Relaxed structures: amorphous SiO2/HfO2 with an oxide layer of 50% Tc and 50% Y

Each slab has the added oxide between SiO2 below and HfO2 above. Learned potentials melted, quenched and relaxed it. DFT then relaxed only its middle, for up to 12 steps.

A slab (Hf24O116Si24Tc4Y4), relaxed in r2SCAN:
172
Lattice="10.5 0 0 0 10.5 0 0 0 31" pbc="T T F"
O 9.453 3.037 5.344
O 6.88 1.986 5.354
O 0.9 5.006 5.447
O 8.8 5.603 5.568
O 7.811 8.13 5.589
O 8.746 0.333 5.727
O 3.539 5.602 5.745
O 6.226 5.941 5.847
Si 8.409 1.913 5.93
O 4.389 0.881 6.006
Si 9.922 4.499 5.964
O 1.839 7.519 5.958
O 4.967 3.49 6.053
Si 2.026 5.938 6.211
Si 7.684 6.596 6.191
Si 5.539 1.998 6.277
O 10.185 8.838 6.277
Si 8.664 9.329 6.337
O 2.057 10.131 6.258
Si 4.941 5.082 6.364
Si 1.22 8.806 6.701
Si 3.386 0.126 7.048
O 8.416 2.32 7.501
O 10.035 4.465 7.593
O 3.985 9.291 7.734
O 5.978 1.661 7.823
O 1.813 5.718 7.812
O 7.998 6.759 7.805
O 8.048 9.364 7.857
O 4.933 5.23 7.967
O 3.024 1.074 8.291
O 1.264 8.725 8.322
O 1.68 3.224 8.39
Si 0.859 4.606 8.507
O 5.887 7.891 8.516
Si 7.259 2.281 8.616
Si 7.469 8.053 8.657
Si 4.512 8.521 9.035
Si 2.769 2.363 9.208
O 6.721 3.69 9.237
Si 5.24 4.372 9.306
O 4.122 3.206 9.48
O 3.55 7.28 9.454
O 10.245 10.386 9.672
O 7.854 1.325 9.768
Si 0.806 9.167 9.781
O 0.4 4.894 10.035
O 7.784 8.154 10.232
O 4.66 9.489 10.344
O 5.126 5.445 10.539
Si 9.119 0.7 10.554
O 2.133 1.917 10.63
O 0.158 7.925 10.58
O 2.129 9.53 10.664
Si 3.808 6.365 10.786
O 2.645 5.333 11.126
O 9.97 1.926 11.179
Si 3.506 9.1 11.412
Si 1.109 5.016 11.496
Si 0.969 2.101 11.74
O 8.537 10.209 11.675
Si 7.82 8.733 11.782
O 3.778 7.557 11.912
Si 10.491 7.682 12.178
O 1.058 3.615 12.313
O 0.483 6.163 12.442
O 8.947 7.831 12.584
O 6.47 8.757 12.6
O 1.183 0.964 12.896
O 3.393 9.876 12.857
O 0.918 8.772 12.975
Si 1.833 10.055 13.399
O 3.16 5.781 14.173
Y 5.326 9.142 14.424
O 3.615 3.109 14.49
O 8.651 1.605 14.605
O 5.811 0.558 14.993
O 1.794 10.151 14.985
Tc 3.105 4.503 15.267
Y 10.137 0.464 15.447
O 1.475 4.261 15.824
Hf 7.192 1.556 15.86
O 6.674 8.132 15.885
O 3.721 8.43 15.986
O 10.276 8.706 16.021
O 6.725 3.497 16.073
O 4.142 4.867 16.646
Hf 1.835 8.691 16.618
O 8.369 10.49 16.719
Hf 8.376 8.47 16.808
O 10.241 2.503 16.924
O 1.697 6.867 17.173
O 0.885 0.143 17.48
O 4.324 2.237 17.484
Y 0.394 5.293 17.59
O 9.074 6.532 17.645
Y 5.151 7.796 17.623
Hf 5.797 3.934 17.709
O 5.088 10.094 17.729
O 6.138 5.902 18.019
O 6.669 2.006 18.175
Tc 0.445 1.668 18.275
O 7.362 8.36 18.534
Tc 4.968 1.052 18.61
O 1.81 2.523 18.7
O 2.507 8.995 18.668
Hf 7.783 6.139 19.107
O 7.75 4.19 19.323
O 9.695 1.617 19.466
O 0.556 4.656 19.567
O 3.74 0.872 19.733
O 5.204 3.544 19.701
O 5.195 7.888 19.86
O 6.294 0.549 20.006
O 0.518 7.945 19.968
O 1.132 0.337 20.138
Tc 1.722 9.201 20.242
Hf 7.017 2.523 20.401
Hf 6.913 9.138 20.491
O 8.099 7.131 20.816
O 8.745 9.614 21.154
O 2.866 3.226 21.274
O 2.996 8.947 21.34
Hf 1.278 4.343 21.356
O 3.141 5.843 21.37
O 8.352 1.894 21.613
Hf 4.506 4.151 21.581
Hf 9.938 0.851 21.678
Hf 4.483 7.353 21.675
Hf 9.782 7.74 21.727
O 0.497 2.516 22.048
O 5.901 2.734 22.038
O 5.728 5.882 22.056
O 0.399 6.093 22.093
O 5.851 9.03 22.097
O 0.569 9.379 22.074
O 4.533 0.697 23.761
O 9.782 0.695 23.758
O 4.532 4.195 23.762
O 9.781 4.19 23.753
O 4.532 7.695 23.761
O 9.78 7.693 23.753
O 1.812 4.196 23.949
O 1.813 0.694 23.952
O 7.063 0.699 23.956
O 7.061 4.197 23.955
O 1.811 7.694 23.953
O 7.061 7.698 23.961
Hf 0.697 2.444 24.234
Hf 5.947 2.448 24.244
Hf 0.699 5.943 24.235
Hf 5.949 5.947 24.245
Hf 0.699 9.444 24.237
Hf 5.95 9.448 24.243
Hf 3.285 0.694 25.344
Hf 8.536 0.697 25.344
Hf 3.283 4.194 25.344
Hf 8.537 4.194 25.342
Hf 3.286 7.693 25.345
Hf 8.539 7.695 25.345
O 4.583 2.444 25.721
O 9.835 2.445 25.714
O 4.583 5.946 25.72
O 9.835 5.943 25.71
O 4.583 9.444 25.717
O 9.835 9.44 25.713
O 2.14 2.447 25.76
O 7.392 2.448 25.769
O 2.14 5.944 25.766
O 7.394 5.946 25.771
O 2.141 9.445 25.767
O 7.393 9.451 25.771

A slab (Hf24O116Si24Tc4Y4), relaxed in r2SCAN:
172
Lattice="10.5 0 0 0 10.5 0 0 0 31" pbc="T T F"
O 8.882 0.385 5.14
O 0.942 1.291 5.234
O 3.593 0.827 5.367
O 0.524 9.231 5.363
O 6.196 0.616 5.452
O 0.556 6.672 5.594
Si 10.387 0.167 5.72
O 7.774 2.646 5.933
O 2.601 3.229 5.875
Si 7.65 1.052 5.986
Si 2.325 1.642 5.976
O 9.667 4.363 6.091
O 2.803 8.039 6.099
Si 1.197 8.036 6.215
O 5.389 7.23 6.282
Si 4.857 0.524 6.351
O 7.023 5.058 6.356
Si 8.195 3.984 6.712
O 4.294 5.002 6.687
Si 0.125 5.529 6.661
Si 5.708 5.776 6.944
Si 4.173 8.086 6.96
Si 2.924 4.26 7.09
O 4.696 9.592 7.052
O 10.269 0.291 7.33
O 1.544 5.079 7.321
O 7.701 0.554 7.538
O 2.305 1.253 7.579
O 4.858 1.587 7.609
O 9.619 6.216 7.755
O 0.794 8.129 7.813
O 8.791 8.791 8.235
Si 8.999 10.402 8.24
O 8.339 3.732 8.309
Si 3.509 1.893 8.486
O 3.242 3.494 8.495
O 5.988 5.991 8.531
O 3.883 7.493 8.453
Si 9.894 7.629 8.491
Si 5.073 6.973 9.454
O 9.127 0.482 9.771
O 5.739 8.394 9.819
Si 8.678 3.918 9.875
O 3.688 1.338 9.968
O 10.298 3.879 10.091
O 9.941 7.323 10.067
O 8.191 5.345 10.529
O 7.865 2.665 10.58
O 4.786 6.101 10.812
Si 8.146 1.07 10.949
O 6.905 10.484 11.017
O 2.089 2.989 11.113
Si 8.812 6.762 11.089
O 4.683 3.454 11.236
Si 6.449 8.921 11.165
Si 3.522 2.297 11.262
Si 0.864 4.008 11.325
O 7.709 7.916 11.297
O 1.524 5.515 11.471
Si 4.858 4.908 11.916
O 0.619 0.821 12.347
O 5.413 8.679 12.38
O 8.565 1.272 12.515
O 3.718 1.385 12.54
O 9.478 6.561 12.533
O 0.09 3.585 12.665
O 2.881 7.618 12.662
Si 2.268 6.107 12.803
O 6.046 4.82 13.024
O 3.632 5.156 13.006
Si 4.178 8.337 13.404
Tc 10.314 1.497 13.652
Y 7.092 2.948 13.812
O 8.048 8.342 13.848
Si 4.332 0.838 13.94
O 5.979 0.995 13.899
O 0.34 8.278 14.001
O 3.843 9.781 14.05
O 1.401 5.756 14.102
Tc 9.433 7.414 14.257
O 9.101 2.889 14.494
O 4.654 7.299 14.546
O 9.748 0.194 14.597
O 1.059 2.252 14.611
Hf 0.158 4.283 14.744
O 9.175 5.73 14.849
Hf 4.95 5.336 15.027
O 3.799 1.728 15.126
Y 7.464 10.253 15.078
O 6.314 3.95 15.571
O 3.495 4.523 16.108
O 9.358 7.959 16.107
O 6.382 8.976 16.209
O 7.686 1.311 16.467
O 0.884 9.929 16.467
O 0.625 4.368 16.581
O 2.932 8.378 16.567
O 5.705 6.212 16.687
Hf 4.936 8.141 17.121
Y 3.811 2.196 17.151
O 8.479 5.888 17.253
Hf 2.236 5.154 17.53
Tc 2.229 9.783 17.453
O 4.106 10.28 17.453
Hf 6.73 4.626 17.63
O 0.744 6.848 17.635
Tc 9.543 7.14 17.82
O 2.123 1.085 17.97
Hf 8.128 1.617 18.305
O 5.457 3.133 18.277
O 3.538 6.466 18.289
O 8.259 3.583 18.513
O 2.398 3.532 18.597
O 9.96 1.22 18.734
O 9.046 8.606 18.669
O 5.611 8.354 19
O 1.85 9.114 19.013
O 6.628 0.901 19.419
O 6.552 5.355 19.422
Hf 0.97 2.211 19.497
O 9.514 6.323 19.506
Y 4.734 6.434 20.078
Hf 5.453 2.84 20.343
O 10.399 3.655 20.348
Hf 5.652 9.898 20.303
Hf 8.665 4.54 20.549
O 1.556 0.868 20.788
O 4.451 1.106 20.783
Hf 8.997 8.033 20.847
O 4.273 4.382 20.858
O 3.822 8.435 20.991
O 7.347 3.092 21.084
O 7.455 9.366 21.104
Hf 1.981 9.503 21.108
O 0.376 8.45 21.212
O 7.976 6.378 21.368
O 5.419 6.399 22.294
O 5.379 9.861 22.42
O 5.389 2.822 22.493
O 8.804 4.483 22.793
O 8.687 1.047 22.944
O 8.794 8.169 22.904
Hf 4.38 1.151 23.046
Hf 4.343 4.592 23.004
O 3.053 6.358 23.029
O 2.893 9.848 22.962
O 3.036 2.842 23.051
Hf 4.403 8.05 23.057
Hf 7.302 2.842 23.27
Hf 7.302 6.346 23.269
Hf 7.302 9.843 23.273
O 6.412 1.093 23.895
O 0.387 2.833 23.926
O 6.414 4.594 23.888
O 0.386 6.339 23.929
O 6.412 8.093 23.896
O 0.386 9.837 23.938
Hf 9.824 1.091 24.642
Hf 9.826 4.592 24.63
Hf 9.824 8.092 24.638
O 3.464 1.089 24.816
O 3.466 4.593 24.814
O 3.468 8.092 24.826
Hf 2.138 2.838 24.863
Hf 2.139 6.34 24.864
Hf 2.139 9.837 24.868
O 8.61 2.841 24.989
O 8.608 6.335 24.985
O 8.607 9.837 24.995
O 1.099 1.092 25.711
O 1.099 4.587 25.702
O 1.098 8.086 25.71

A slab (Hf24O116Si24Tc4Y4), relaxed in r2SCAN:
172
Lattice="10.5 0 0 0 10.5 0 0 0 31" pbc="T T F"
O 8.595 2.858 5.305
O 0.786 3.398 5.481
O 10.207 0.818 5.569
O 5.875 2.416 5.626
O 2.65 5.409 5.643
O 3.262 2.797 5.779
O 1.741 9.798 5.845
Si 10.053 2.413 5.907
O 3.583 8.041 5.853
O 4.184 0.282 6.065
Si 7.246 3.088 6.206
Si 2.167 3.931 6.184
Si 4.482 1.883 6.31
O 9.866 8.601 6.263
O 5.073 6.066 6.417
Si 3.209 9.513 6.44
Si 0.245 10.005 6.379
O 7.181 4.684 6.488
Si 3.532 6.531 6.457
O 7.477 7.368 6.455
Si 6.567 6.095 6.991
Si 8.673 8.107 7.287
O 10.048 2.59 7.517
O 7.49 2.323 7.615
O 2.063 4.099 7.818
O 4.572 2.184 7.899
O 2.935 6.519 7.977
O 3.147 9.309 8.043
O 0.291 10.341 7.969
O 8.343 9.506 8.082
Si 8.811 2.454 8.537
O 6.499 6.269 8.612
O 8.938 7.068 8.556
Si 2.335 5.307 8.889
Si 9.527 10.202 8.979
Si 3.967 2.598 9.387
Si 3.476 10.097 9.444
O 3.04 1.181 9.492
O 9.068 1.159 9.453
O 8.724 3.715 9.526
Si 7.644 6.859 9.595
O 3.344 4.175 9.697
O 1.218 5.912 9.845
O 5.033 9.815 9.828
O 7.091 8.193 10.309
O 9.888 9.348 10.303
O 5.092 2.527 10.506
O 2.625 9.263 10.579
O 8.015 5.849 10.779
Si 6.248 9.47 10.866
Si 8.633 4.363 11.013
O 7.147 0.248 11.128
Si 0.681 5.832 11.364
O 10.156 4.622 11.565
O 10.491 7.242 11.744
Si 10.233 8.816 11.757
Y 6.353 1.996 12.03
O 7.829 3.498 12.061
Si 2.486 9.708 12.125
O 2.989 0.746 12.151
O 1.937 5.566 12.353
O 5.661 9.11 12.36
O 0.902 9.636 12.483
O 8.961 9.09 12.843
O 3.262 8.808 13.221
O 2.175 3.007 13.25
Si 3.154 1.701 13.426
Si 2.366 4.582 13.541
O 4.735 2.001 13.684
Si 4.836 8.702 13.689
O 7.448 0.611 14.018
O 3.813 4.855 14.105
O 5.185 7.188 14.08
Tc 8.571 9.908 14.399
O 2.668 0.872 14.723
O 0.195 7.631 14.692
O 1.291 4.963 14.802
O 5.179 9.582 15.023
O 9.916 0.207 15.085
O 6.792 4.96 15.394
Hf 4.92 5.819 15.415
O 7.884 8.781 15.477
O 9.281 3.814 15.57
Y 4.819 1.097 15.741
Tc 1.092 6.577 15.651
O 2.647 7.237 15.944
Y 1.262 1.605 16.187
Tc 7.902 4.113 16.489
O 3.315 2.387 16.69
O 6.447 2.856 16.73
O 6.953 0.401 16.848
O 3.802 5.048 16.933
O 5.261 7.196 16.957
O 0.27 6.361 17.082
Hf 6.088 9.009 17.377
O 1.48 10.481 17.408
O 8.212 5.221 17.694
O 4.487 10.161 17.677
Si 7.161 1.716 17.766
O 8.612 2.549 17.759
O 1.115 2.938 18.069
Hf 3.114 3.528 18.245
Hf 3.888 6.555 18.451
Hf 2.816 10.235 18.748
O 7.417 8.853 18.769
O 2.247 5.335 18.893
O 6.385 1.673 19.136
O 10.303 8.886 19.149
O 4.843 4.897 19.233
O 2.831 8.257 19.186
O 3.283 1.739 19.398
Hf 10.174 2.667 19.521
O 5.216 7.901 19.494
O 9.001 0.915 19.613
O 10.352 4.692 19.73
O 0.88 0.925 20.033
Tc 9.984 10.005 20.327
O 8.005 6.508 20.593
Hf 6.97 8.166 20.583
O 8.551 3.201 20.809
Hf 1.651 5.096 20.788
O 3.058 10.186 20.991
Y 7.201 1.449 21.058
O 3.151 3.666 21.056
O 3.205 6.396 21.112
Hf 3.965 8.343 21.124
Hf 2.521 1.67 21.237
Hf 4.862 4.804 21.184
Hf 9.112 5.111 21.224
O 8.454 9.602 21.179
O 0.804 3.014 21.47
O 5.73 9.624 21.552
O 5.804 3.089 21.681
O 0.302 6.256 21.703
O 5.648 6.674 21.683
O 0.52 9.611 21.66
O 4.283 1.255 23.285
O 9.534 1.261 23.279
O 4.279 4.759 23.283
O 9.528 4.761 23.28
O 4.282 8.259 23.286
O 9.531 8.252 23.283
O 1.559 1.254 23.481
O 6.811 1.255 23.472
O 1.557 4.755 23.486
O 6.807 4.755 23.473
O 1.559 8.249 23.484
O 6.808 8.256 23.474
Hf 0.444 3.005 23.767
Hf 5.693 3.005 23.764
Hf 0.443 6.502 23.773
Hf 5.692 6.505 23.763
Hf 0.446 10.002 23.766
Hf 5.692 10.006 23.767
Hf 3.03 1.253 24.871
Hf 8.28 1.255 24.863
Hf 3.031 4.753 24.872
Hf 8.277 4.754 24.864
Hf 3.03 8.252 24.873
Hf 8.278 8.254 24.865
O 4.323 3.004 25.237
O 9.571 3.007 25.236
O 4.326 6.505 25.24
O 9.572 6.504 25.244
O 4.324 10.007 25.243
O 9.572 10.008 25.233
O 1.882 3.003 25.297
O 7.13 3.005 25.29
O 1.883 6.502 25.304
O 7.131 6.505 25.289
O 1.881 10.001 25.296
O 7.131 10.005 25.291

A slab (Hf24O116Si24Tc4Y4), relaxed in r2SCAN:
172
Lattice="10.5 0 0 0 10.5 0 0 0 31" pbc="T T F"
O 8.186 3.61 5.332
O 2.804 2.815 5.35
O 5.684 2.677 5.498
O 4.209 0.537 5.561
O 9.304 6.249 5.588
O 7.726 0.898 5.716
O 0.268 4.088 5.671
O 0.856 7.983 5.773
Si 4.201 2.12 5.923
Si 7.235 2.443 6.006
Si 9.264 4.665 6.005
O 8.827 8.846 6.014
O 6.186 9.282 5.994
O 3.549 8.567 6.081
Si 1.425 3.113 6.242
Si 9.853 7.605 6.324
Si 4.667 9.713 6.382
Si 7.643 9.903 6.407
O 0.707 1.694 6.636
Si 2.077 8.446 6.757
O 1.689 9.894 7.361
O 4.124 2.274 7.529
O 7.365 2.613 7.628
O 1.978 3.761 7.627
O 8.797 4.752 7.559
Si 0.971 0.713 7.919
O 2.145 7.383 7.989
O 10.065 7.369 7.951
O 4.688 10.034 7.971
O 7.71 10.076 8.018
Si 2.926 2.761 8.496
Si 7.881 3.848 8.546
O 10.11 0.345 8.681
O 1.993 1.491 8.926
Si 0.854 7.152 8.954
O 6.582 4.59 9.164
Si 8.695 10.319 9.266
Si 4.781 10.057 9.575
O 3.562 3.598 9.675
O 0.974 5.74 9.739
O 8.872 3.525 9.786
O 4.789 1.085 10.145
O 0.755 8.297 10.1
O 8.627 8.895 10.058
O 6.113 9.391 10.146
O 6.799 6.932 10.222
O 8.176 0.917 10.326
O 3.601 9.26 10.403
Si 6.44 5.414 10.56
Si 7.223 8.392 10.716
O 4.932 5.274 11.134
Si 3.814 4.097 11.17
Si 1.097 5.416 11.341
Si 8.867 3.944 11.36
O 7.547 4.86 11.609
Si 4.92 1.413 11.745
O 2.38 4.535 11.742
Si 0.749 8.247 11.721
O 10.225 4.7 11.782
Si 8.014 1.225 11.914
Si 3.318 9.458 11.994
O 4.369 2.886 12.069
O 1.34 6.797 12.14
O 6.437 1.323 12.231
O 8.747 2.618 12.248
O 7.296 8.47 12.329
O 1.732 9.42 12.257
O 9.855 8.35 12.441
O 3.977 0.33 12.503
O 8.7 0.13 12.843
O 3.937 8.248 12.957
Si 8.587 9.044 13.174
O 8.642 8.765 14.711
Tc 4.033 7.976 14.781
O 5.27 0.82 14.916
O 5.628 7.699 15.159
O 9.481 3.491 15.349
O 3.129 6.642 15.324
O 3.438 9.33 15.613
O 9.803 6.222 15.836
O 3.339 2.506 16.128
Tc 4.829 1.619 16.322
Tc 10.004 4.632 16.451
Y 9.78 8.506 16.473
O 6.053 2.675 16.75
O 1.216 4.406 16.863
O 6.689 9.494 16.865
O 1.337 8.199 17.12
O 9.27 10.392 17.517
O 4.418 0.562 17.698
O 1.677 0.955 17.924
O 9.153 4.464 17.91
Y 2.469 6.323 18.012
Hf 2.321 2.889 18.113
Hf 2.412 9.56 18.141
O 3.815 8.008 18.229
O 3.616 4.449 18.252
O 8.593 8.095 18.252
Tc 7.593 9.772 18.253
O 7.347 0.929 18.675
O 0.768 3.159 19.304
Y 10.116 1.02 19.423
O 0.718 6.24 19.638
O 0.94 9.336 19.557
O 6.259 9.325 19.583
O 3.269 2.549 19.881
O 5.916 2.88 19.912
O 5.82 6.178 19.904
Y 4.862 0.969 20.026
O 8.816 2.774 20.049
O 3.432 9.736 19.995
O 8.689 6.182 20.092
O 3.319 6.254 20.082
O 8.839 9.737 20.079
Hf 4.722 4.459 20.229
Hf 4.683 7.872 20.215
Hf 9.866 7.898 20.211
Hf 9.858 4.492 20.251
O 0.939 0.981 21.213
Hf 2.06 2.638 21.535
Hf 7.364 2.67 21.471
Hf 1.949 6.219 21.527
Hf 7.217 6.206 21.515
Hf 2.037 9.733 21.491
O 6.225 0.863 21.596
O 0.88 4.421 21.619
Hf 7.435 9.754 21.572
O 0.848 7.947 21.678
O 6.147 8.004 21.696
O 6.164 4.481 21.766
O 3.433 4.375 21.879
O 3.408 7.983 21.916
O 8.705 7.953 21.936
O 3.369 0.966 21.982
O 8.647 0.96 22.035
O 8.689 4.457 21.968
O 2.267 2.693 23.612
O 7.518 2.701 23.615
O 2.273 6.199 23.611
O 7.521 6.198 23.617
O 2.271 9.705 23.615
O 7.522 9.698 23.616
O 4.796 2.696 23.809
O 10.046 2.699 23.811
O 4.799 6.199 23.812
O 10.049 6.197 23.805
O 4.8 9.699 23.806
O 10.048 9.698 23.813
Hf 3.681 0.947 24.099
Hf 8.934 0.948 24.099
Hf 3.685 4.447 24.095
Hf 8.932 4.448 24.1
Hf 3.686 7.949 24.097
Hf 8.934 7.947 24.1
Hf 1.019 2.697 25.199
Hf 6.267 2.697 25.199
Hf 1.02 6.196 25.194
Hf 6.271 6.197 25.202
Hf 1.02 9.698 25.201
Hf 6.269 9.698 25.199
O 2.313 0.949 25.575
O 5.12 0.947 25.625
O 10.371 0.949 25.627
O 7.561 0.95 25.57
O 2.314 4.447 25.565
O 5.122 4.448 25.624
O 7.564 4.449 25.575
O 10.373 4.45 25.625
O 2.314 7.95 25.567
O 7.564 7.948 25.573
O 10.373 7.945 25.625
O 5.123 7.951 25.627

A slab (Hf24O116Si24Tc4Y4), relaxed in r2SCAN:
172
Lattice="10.5 0 0 0 10.5 0 0 0 31" pbc="T T F"
O 7.322 1.73 5.358
O 6.641 9.567 5.437
O 9.236 10.458 5.466
O 7.495 7.1 5.623
O 0.609 8.67 5.582
O 7.77 4.581 5.675
O 1.306 0.767 5.826
Si 7.697 0.242 5.91
O 10.034 6.24 5.889
O 4.83 7.526 6.025
O 2.22 6.694 6.083
Si 0.179 10.134 6.121
Si 6.352 8.117 6.169
O 3.028 2.708 6.296
Si 7.357 3.101 6.264
Si 8.454 5.959 6.266
O 4.219 4.967 6.386
Si 0.727 7.261 6.383
Si 3.73 6.478 6.65
O 5.844 3.1 6.881
Si 1.938 1.7 6.998
Si 4.263 3.494 7.052
O 8.655 2.882 7.193
O 7.672 0.173 7.544
O 0.671 2.4 7.799
O 6.643 8.289 7.752
O 0.143 10.117 7.751
O 8.443 6.073 7.899
O 0.541 7.594 7.984
O 2.887 0.908 8.084
O 3.634 6.554 8.247
Si 9.725 2.888 8.38
O 3.903 3.24 8.645
Si 7.491 9.409 8.553
Si 0.024 8.908 8.832
O 10.012 4.357 9.015
O 8.905 8.842 9.102
Si 8.992 5.605 9.322
Si 3.402 1.863 9.386
O 8.981 1.986 9.505
O 6.495 9.814 9.718
O 1.961 5.919 9.804
Si 3.444 6.545 9.815
O 4.741 1.278 10.143
O 7.634 5.446 10.207
O 9.968 6.449 10.294
O 3.806 8.064 10.3
O 0.744 9.066 10.287
O 2.146 2.194 10.403
Si 5.947 0.359 10.789
O 4.248 5.61 10.882
Si 0.842 5.844 10.933
Si 8.638 2.039 11.09
O 7.338 1.046 11.355
O 0.79 4.34 11.537
Si 1.145 2.705 11.635
O 7.991 3.404 11.636
O 10.169 1.928 11.7
Si 7.57 4.941 11.746
Si 1.196 8.64 11.814
Si 4.102 8.725 11.769
O 5.183 9.924 11.88
O 1.312 7.005 11.979
O 2.64 9.3 12.167
Si 4.682 5.879 12.43
O 6.179 5.25 12.488
O 8.721 5.703 12.645
O 4.644 7.505 12.718
O 1.921 2.537 13.013
O 0.225 9.058 13.045
O 3.761 5.288 13.609
O 8.149 3.799 14.226
Tc 9.133 5.161 14.393
O 10.098 6.849 14.403
Y 2.381 3.919 14.487
Si 0.41 8.236 14.47
O 0.135 4.332 14.71
O 9.289 1.401 14.99
O 1.884 8.056 14.997
O 4.04 10.005 15.206
O 9.937 9.2 15.513
O 3.408 2.275 15.6
O 8.223 5.819 15.734
Y 3.854 7.117 15.725
Tc 9.029 0.139 16.048
O 5.953 7.637 16.023
O 7.354 10.259 16.096
Tc 3.25 0.638 16.193
O 1.615 0.287 16.343
O 1.962 5.521 16.296
O 4.769 5.3 16.642
Hf 6.587 5.905 17.032
O 10.472 7.192 17.305
O 9.408 0.626 17.633
Tc 0.832 5.777 17.602
O 4.053 0.551 17.735
O 10.393 4.362 17.665
O 3.875 8.017 17.723
Y 5.959 9.049 17.651
O 7.607 4.566 18.077
O 7.246 7.329 18.364
O 1.945 5.937 18.978
O 7.494 9.665 19.422
O 2.282 2.337 19.494
O 7.575 2.31 19.6
O 4.868 2.359 19.649
O 10.057 2.413 19.627
Hf 8.72 4.028 19.574
O 9.758 6.027 19.599
O 4.72 6.092 19.609
O 4.894 9.478 19.645
O 2.332 9.571 19.608
Y 3.583 4.141 19.653
Hf 3.546 7.878 19.711
O 10.013 9.423 19.658
Hf 8.701 7.853 19.766
Hf 8.797 0.729 19.98
Hf 3.466 0.764 19.981
O 7.245 4.466 20.918
O 1.952 7.547 21.039
Hf 0.934 2.512 21.091
Hf 6.188 2.497 21.099
O 1.949 4.353 21.116
O 7.253 7.646 21.135
Hf 0.925 9.44 21.12
Hf 0.663 5.938 21.166
Hf 5.938 5.999 21.189
Hf 6.195 9.518 21.181
O 2.032 0.742 21.449
O 7.33 0.701 21.463
O 4.779 0.693 21.597
O 10.026 0.689 21.591
O 4.789 4.223 21.587
O 9.944 4.205 21.563
O 9.946 7.73 21.595
O 4.712 7.793 21.585
O 5.881 2.476 23.249
O 5.883 5.973 23.247
O 5.883 9.474 23.249
O 0.633 2.471 23.256
O 0.635 5.977 23.255
O 0.634 9.473 23.259
O 3.352 2.474 23.441
O 8.607 2.476 23.449
O 3.357 5.975 23.449
O 8.605 5.978 23.444
O 3.356 9.477 23.442
O 8.609 9.474 23.449
Hf 4.472 0.726 23.728
Hf 9.724 0.725 23.741
Hf 4.47 4.224 23.731
Hf 9.72 4.228 23.734
Hf 4.472 7.726 23.729
Hf 9.724 7.725 23.74
Hf 1.886 2.473 24.839
Hf 7.133 2.474 24.835
Hf 1.886 5.974 24.839
Hf 7.133 5.974 24.834
Hf 1.89 9.474 24.84
Hf 7.136 9.473 24.835
O 0.592 0.726 25.217
O 5.84 0.727 25.202
O 0.588 4.229 25.207
O 5.836 4.225 25.206
O 0.594 7.724 25.214
O 5.84 7.726 25.203
O 3.035 0.725 25.258
O 8.281 0.724 25.262
O 3.03 4.221 25.259
O 8.278 4.227 25.258
O 3.036 7.728 25.258
O 8.282 7.722 25.262
